Relaxed crystal structures

Mn2PdBi2 (C2/m), relaxed in r2SCAN+rVV10:
{"group": "C2/m", "cell": {"a": 15.84, "b": 3.307, "c": 8.101, "beta": 93.1}, "sites": [["Mn", "4i", 0.2057, 0, 0.3617], ["Mn", "4i", 0.2099, 0, 0.8754], ["Pd", "4i", 0.0344, 0, 0.3436], ["Bi", "4i", 0.3857, 0, 0.3854], ["Bi", "4i", 0.3947, 0, 0.8979]]}

Mn2PdBi2 (P3m1), relaxed in r2SCAN+rVV10:
{"group": "P3m1", "cell": {"a": 4.381, "c": 6.715}, "sites": [["Mn", "1a", 0, 0, 0.24], ["Mn", "1a", 0, 0, 0.7128], ["Bi", "1b", "1/3", "2/3", 0.9301], ["Bi", "1c", "2/3", "1/3", 0.496], ["Pd", "1c", "2/3", "1/3", 0.093]]}

Mn2PdBi2 (F-43m), relaxed in r2SCAN+rVV10:
{"group": "F-43m", "cell": {"a": 12.202}, "sites": [["Mn", "4a", 0, 0, 0], ["Mn", "4b", 0.5, 0.5, 0.5], ["Mn", "24g", 0.9875, 0.25, 0.25], ["Bi", "24f", 0.2667, 0, 0], ["Bi", "4c", 0.25, 0.25, 0.25], ["Bi", "4d", 0.75, 0.75, 0.75], ["Pd", "16e", 0.1232, 0.1232, 0.1232]]}

Mn2PdBi2 (P3m1), relaxed in r2SCAN+rVV10:
{"group": "P3m1", "cell": {"a": 4.363, "c": 108.853}, "sites": [["Pd", "1a", 0, 0, 0], ["Mn", "1b", "1/3", "2/3", 0.008], ["Pd", "1c", "2/3", "1/3", 0.0157], ["Mn", "1a", 0, 0, 0.0243], ["Pd", "1b", "1/3", "2/3", 0.0326], ["Mn", "1c", "2/3", "1/3", 0.0404], ["Pd", "1a", 0, 0, 0.0489], ["Mn", "1b", "1/3", "2/3", 0.0571], ["Pd", "1c", "2/3", "1/3", 0.0652], ["Mn", "1a", 0, 0, 0.0736], ["Pd", "1b", "1/3", "2/3", 0.0818], ["Mn", "1c", "2/3", "1/3", 0.0899], ["Pd", "1a", 0, 0, 0.0982], ["Mn", "1b", "1/3", "2/3", 0.1064], ["Pd", "1c", "2/3", "1/3", 0.1146], ["Mn", "1a", 0, 0, 0.1228], ["Pd", "1b", "1/3", "2/3", 0.1311], ["Mn", "1c", "2/3", "1/3", 0.1393], ["Pd", "1a", 0, 0, 0.1475], ["Mn", "1b", "1/3", "2/3", 0.1557], ["Pd", "1c", "2/3", "1/3", 0.1639], ["Mn", "1a", 0, 0, 0.1721], ["Pd", "1b", "1/3", "2/3", 0.1804], ["Mn", "1c", "2/3", "1/3", 0.1886], ["Pd", "1a", 0, 0, 0.1967], ["Mn", "1b", "1/3", "2/3", 0.2052], ["Pd", "1c", "2/3", "1/3", 0.2132], ["Mn", "1a", 0, 0, 0.2213], ["Pd", "1b", "1/3", "2/3", 0.2297], ["Mn", "1c", "2/3", "1/3", 0.2378], ["Pd", "1a", 0, 0, 0.2457], ["Bi", "1b", "1/3", "2/3", 0.2572], ["Mn", "1a", 0, 0, 0.2711], ["Bi", "1c", "2/3", "1/3", 0.2848], ["Mn", "1a", 0, 0, 0.2983], ["Bi", "1b", "1/3", "2/3", 0.3118], ["Mn", "1a", 0, 0, 0.3254], ["Bi", "1c", "2/3", "1/3", 0.3389], ["Mn", "1a", 0, 0, 0.3524], ["Bi", "1b", "1/3", "2/3", 0.3659], ["Mn", "1a", 0, 0, 0.3793], ["Bi", "1c", "2/3", "1/3", 0.3928], ["Mn", "1a", 0, 0, 0.4063], ["Bi", "1b", "1/3", "2/3", 0.4197], ["Mn", "1a", 0, 0, 0.4332], ["Bi", "1c", "2/3", "1/3", 0.4467], ["Mn", "1a", 0, 0, 0.4602], ["Bi", "1b", "1/3", "2/3", 0.4737], ["Mn", "1a", 0, 0, 0.4871], ["Bi", "1c", "2/3", "1/3", 0.5006], ["Mn", "1a", 0, 0, 0.5141], ["Bi", "1b", "1/3", "2/3", 0.5276], ["Mn", "1a", 0, 0, 0.541], ["Bi", "1c", "2/3", "1/3", 0.5545], ["Mn", "1a", 0, 0, 0.568], ["Bi", "1b", "1/3", "2/3", 0.5815], ["Mn", "1a", 0, 0, 0.5949], ["Bi", "1c", "2/3", "1/3", 0.6084], ["Mn", "1a", 0, 0, 0.6219], ["Bi", "1b", "1/3", "2/3", 0.6354], ["Mn", "1a", 0, 0, 0.6489], ["Bi", "1c", "2/3", "1/3", 0.6625], ["Mn", "1a", 0, 0, 0.6759], ["Bi", "1b", "1/3", "2/3", 0.6898], ["Mn", "1a", 0, 0, 0.7033], ["Bi", "1c", "2/3", "1/3", 0.7151], ["Bi", "1a", 0, 0, 0.7397], ["Bi", "1c", "2/3", "1/3", 0.7557], ["Bi", "1b", "1/3", "2/3", 0.7787], ["Bi", "1a", 0, 0, 0.7943], ["Bi", "1c", "2/3", "1/3", 0.8176], ["Bi", "1b", "1/3", "2/3", 0.8331], ["Bi", "1a", 0, 0, 0.8564], ["Bi", "1c", "2/3", "1/3", 0.872], ["Bi", "1b", "1/3", "2/3", 0.8949], ["Bi", "1a", 0, 0, 0.9107], ["Bi", "1c", "2/3", "1/3", 0.933], ["Bi", "1b", "1/3", "2/3", 0.9492], ["Bi", "1a", 0, 0, 0.9703], ["Bi", "1c", "2/3", "1/3", 0.9877]]}

Mn2Pd (I4/mmm), relaxed in r2SCAN+rVV10:
{"group": "I4/mmm", "cell": {"a": 3.204, "c": 8.558}, "sites": [["Pd", "2a", 0, 0, 0], ["Mn", "4e", 0, 0, 0.3326]]}

Mn2PdBi2 (P2/m), relaxed in r2SCAN+rVV10:
{"group": "P2/m", "cell": {"a": 4.65, "b": 4.571, "c": 84.8, "beta": 87.27}, "sites": [["Bi", "2m", 0.0375, 0, 0.0208], ["Bi", "2n", 0.4812, 0.5, 0.018], ["Bi", "2m", -0.0022, 0, 0.0569], ["Bi", "2n", 0.5543, 0.5, 0.0595], ["Bi", "2m", 0.0722, 0, 0.0985], ["Bi", "2n", 0.5156, 0.5, 0.0956], ["Bi", "2m", 0.0329, 0, 0.1346], ["Bi", "2n", 0.5896, 0.5, 0.1367], ["Bi", "2m", 0.1083, 0, 0.1763], ["Bi", "2n", 0.5502, 0.5, 0.1728], ["Bi", "2m", 0.0716, 0, 0.2129], ["Bi", "2n", 0.6278, 0.5, 0.2134], ["Bi", "2m", 0.1395, 0, 0.254], ["Bi", "2n", 0.5811, 0.5, 0.2491], ["Bi", "2m", 0.4386, 0, 0.2891], ["Bi", "2n", 0.9177, 0.5, 0.2891], ["Pd", "2m", 0.9497, 0, 0.3106], ["Pd", "2n", 0.3868, 0.5, 0.3102], ["Mn", "2m", 0.4302, 0, 0.3269], ["Mn", "2n", 0.8722, 0.5, 0.3268], ["Mn", "2m", 0.9167, 0, 0.3434], ["Mn", "2n", 0.3557, 0.5, 0.3432], ["Pd", "2m", 0.4094, 0, 0.3596], ["Pd", "2n", 0.8334, 0.5, 0.3596], ["Mn", "2m", 0.8911, 0, 0.376], ["Mn", "2n", 0.3227, 0.5, 0.3759], ["Mn", "2m", 0.3783, 0, 0.3925], ["Mn", "2n", 0.8073, 0.5, 0.3925], ["Pd", "2m", 0.8693, 0, 0.4089], ["Pd", "2n", 0.2879, 0.5, 0.4089], ["Mn", "2m", 0.3487, 0, 0.4253], ["Mn", "2n", 0.7804, 0.5, 0.4253], ["Mn", "2m", 0.831, 0, 0.4418], ["Mn", "2n", 0.2699, 0.5, 0.4418], ["Pd", "2m", 0.3181, 0, 0.4582], ["Pd", "2n", 0.7545, 0.5, 0.4582], ["Mn", "2m", 0.7936, 0, 0.4744], ["Mn", "2n", 0.2509, 0.5, 0.4744], ["Mn", "2m", 0.2658, 0, 0.4914], ["Mn", "2n", 0.7492, 0.5, 0.4914]]}

Mn2PdBi2 (Imm2), relaxed in r2SCAN+rVV10:
{"group": "Imm2", "cell": {"a": 8.875, "b": 8.265, "c": 12.202}, "sites": [["Pd", "4c", 0.2402, 0, 0.118], ["Pd", "4d", 0, 0.2218, 0.8687], ["Mn", "4d", 0, 0.1843, 0.0839], ["Mn", "2b", 0, 0.5, 0.4861], ["Mn", "2b", 0, 0.5, -0.0131], ["Mn", "8e", 0.2535, 0.2748, 0.2376], ["Bi", "2a", 0, 0, 0.2831], ["Bi", "2a", 0, 0, 0.6929], ["Bi", "8e", 0.2796, 0.276, -0.0192], ["Bi", "2b", 0, 0.5, 0.74], ["Bi", "2b", 0, 0.5, 0.2344]]}

Mn2PdBi2 (P3m1), relaxed in r2SCAN+rVV10:
{"group": "P3m1", "cell": {"a": 4.357, "c": 110.002}, "sites": [["Pd", "1a", 0, 0, 0], ["Mn", "1b", "1/3", "2/3", 0.0072], ["Pd", "1c", "2/3", "1/3", 0.0154], ["Mn", "1a", 0, 0, 0.0238], ["Pd", "1b", "1/3", "2/3", 0.0318], ["Mn", "1c", "2/3", "1/3", 0.0397], ["Pd", "1a", 0, 0, 0.0481], ["Mn", "1b", "1/3", "2/3", 0.0561], ["Pd", "1c", "2/3", "1/3", 0.0642], ["Mn", "1a", 0, 0, 0.0725], ["Pd", "1b", "1/3", "2/3", 0.0805], ["Mn", "1c", "2/3", "1/3", 0.0887], ["Pd", "1a", 0, 0, 0.0969], ["Mn", "1b", "1/3", "2/3", 0.105], ["Pd", "1c", "2/3", "1/3", 0.1131], ["Mn", "1a", 0, 0, 0.1213], ["Pd", "1b", "1/3", "2/3", 0.1294], ["Mn", "1c", "2/3", "1/3", 0.1376], ["Pd", "1a", 0, 0, 0.1457], ["Mn", "1b", "1/3", "2/3", 0.1538], ["Pd", "1c", "2/3", "1/3", 0.162], ["Mn", "1a", 0, 0, 0.1701], ["Pd", "1b", "1/3", "2/3", 0.1783], ["Mn", "1c", "2/3", "1/3", 0.1865], ["Pd", "1a", 0, 0, 0.1944], ["Mn", "1b", "1/3", "2/3", 0.2027], ["Pd", "1c", "2/3", "1/3", 0.2109], ["Mn", "1a", 0, 0, 0.2186], ["Pd", "1b", "1/3", "2/3", 0.2273], ["Mn", "1c", "2/3", "1/3", 0.2357], ["Pd", "1a", 0, 0, 0.2422], ["Mn", "1b", "1/3", "2/3", 0.252], ["Bi", "1a", 0, 0, 0.2673], ["Mn", "1b", "1/3", "2/3", 0.2801], ["Bi", "1c", "2/3", "1/3", 0.2939], ["Mn", "1b", "1/3", "2/3", 0.3072], ["Bi", "1a", 0, 0, 0.3205], ["Mn", "1b", "1/3", "2/3", 0.334], ["Bi", "1c", "2/3", "1/3", 0.3474], ["Mn", "1b", "1/3", "2/3", 0.3607], ["Bi", "1a", 0, 0, 0.3741], ["Mn", "1b", "1/3", "2/3", 0.3874], ["Bi", "1c", "2/3", "1/3", 0.4008], ["Mn", "1b", "1/3", "2/3", 0.4142], ["Bi", "1a", 0, 0, 0.4275], ["Mn", "1b", "1/3", "2/3", 0.4409], ["Bi", "1c", "2/3", "1/3", 0.4542], ["Mn", "1b", "1/3", "2/3", 0.4676], ["Bi", "1a", 0, 0, 0.4809], ["Mn", "1b", "1/3", "2/3", 0.4943], ["Bi", "1c", "2/3", "1/3", 0.5077], ["Mn", "1b", "1/3", "2/3", 0.521], ["Bi", "1a", 0, 0, 0.5343], ["Mn", "1b", "1/3", "2/3", 0.5477], ["Bi", "1c", "2/3", "1/3", 0.5611], ["Mn", "1b", "1/3", "2/3", 0.5744], ["Bi", "1a", 0, 0, 0.5878], ["Mn", "1b", "1/3", "2/3", 0.6011], ["Bi", "1c", "2/3", "1/3", 0.6145], ["Mn", "1b", "1/3", "2/3", 0.6279], ["Bi", "1a", 0, 0, 0.6413], ["Mn", "1b", "1/3", "2/3", 0.6547], ["Bi", "1c", "2/3", "1/3", 0.6683], ["Mn", "1b", "1/3", "2/3", 0.6818], ["Bi", "1a", 0, 0, 0.6938], ["Bi", "1c", "2/3", "1/3", 0.7161], ["Bi", "1b", "1/3", "2/3", 0.7319], ["Bi", "1a", 0, 0, 0.7547], ["Bi", "1c", "2/3", "1/3", 0.7701], ["Bi", "1b", "1/3", "2/3", 0.7934], ["Bi", "1a", 0, 0, 0.8088], ["Bi", "1c", "2/3", "1/3", 0.8321], ["Bi", "1b", "1/3", "2/3", 0.8474], ["Bi", "1a", 0, 0, 0.8708], ["Bi", "1c", "2/3", "1/3", 0.8861], ["Bi", "1b", "1/3", "2/3", 0.9096], ["Bi", "1a", 0, 0, 0.9249], ["Bi", "1c", "2/3", "1/3", 0.9482], ["Bi", "1b", "1/3", "2/3", 0.9638], ["Bi", "1c", "2/3", "1/3", 0.9888]]}

Mn2PdBi2 (Cm), relaxed in r2SCAN+rVV10:
{"group": "Cm", "cell": {"a": 7.603, "b": 4.306, "c": 55.437, "beta": 85.15}, "sites": [["Pd", "2a", 0, 0, 0], ["Mn", "2a", 0.3222, 0, 0.0141], ["Pd", "2a", 0.6427, 0, 0.0307], ["Mn", "2a", 0.9604, 0, 0.0473], ["Pd", "2a", 0.279, 0, 0.0632], ["Mn", "2a", 0.5961, 0, 0.079], ["Pd", "2a", 0.912, 0, 0.0958], ["Mn", "2a", 0.2281, 0, 0.1119], ["Pd", "2a", 0.5445, 0, 0.1277], ["Mn", "2a", 0.8598, 0, 0.1444], ["Pd", "2a", 0.1761, 0, 0.1605], ["Mn", "2a", 0.4945, 0, 0.1759], ["Pd", "2a", 0.8106, 0, 0.1932], ["Mn", "2a", 0.1305, 0, 0.2099], ["Pd", "2a", 0.4529, 0, 0.223], ["Mn", "2a", 0.7729, 0, 0.2425], ["Bi", "2a", 0.4246, 0, 0.273], ["Mn", "2a", 0.7404, 0, 0.2986], ["Bi", "2a", 1.0551, 0, 0.3262], ["Mn", "2a", 0.7074, 0, 0.3527], ["Bi", "2a", 0.3596, 0, 0.3793], ["Mn", "2a", 0.6746, 0, 0.4062], ["Bi", "2a", 0.9896, 0, 0.4329], ["Mn", "2a", 0.6419, 0, 0.4595], ["Bi", "2a", 0.2942, 0, 0.4861], ["Mn", "2a", 0.6093, 0, 0.5127], ["Bi", "2a", 0.9243, 0, 0.5395], ["Mn", "2a", 0.5766, 0, 0.566], ["Bi", "2a", 0.2286, 0, 0.5928], ["Mn", "2a", 0.5437, 0, 0.6195], ["Bi", "2a", 0.8582, 0, 0.6468], ["Mn", "2a", 0.5104, 0, 0.6736], ["Bi", "2a", 0.1644, 0, 0.6975], ["Bi", "2a", 0.8055, 0, 0.7425], ["Bi", "2a", 0.455, 0, 0.7739], ["Bi", "2a", 0.0969, 0, 0.8199], ["Bi", "2a", 0.7465, 0, 0.8508], ["Bi", "2a", 0.3886, 0, 0.8974], ["Bi", "2a", 0.0381, 0, 0.9286], ["Bi", "2a", 0.6825, 0, 0.9774]]}

Mn2Pd (Cmcm), relaxed in r2SCAN+rVV10:
{"group": "Cmcm", "cell": {"a": 8.419, "b": 4.601, "c": 4.536}, "sites": [["Pd", "4c", 0, 0.2879, 0.25], ["Mn", "8g", 0.3336, 0.283, 0.25]]}

Mn2PdBi2 (I4/mmm), relaxed in r2SCAN+rVV10:
{"group": "I4/mmm", "cell": {"a": 3.435, "c": 18.27}, "sites": [["Mn", "4e", 0, 0, 0.4292], ["Pd", "2a", 0, 0, 0], ["Bi", "4e", 0, 0, 0.1636]]}
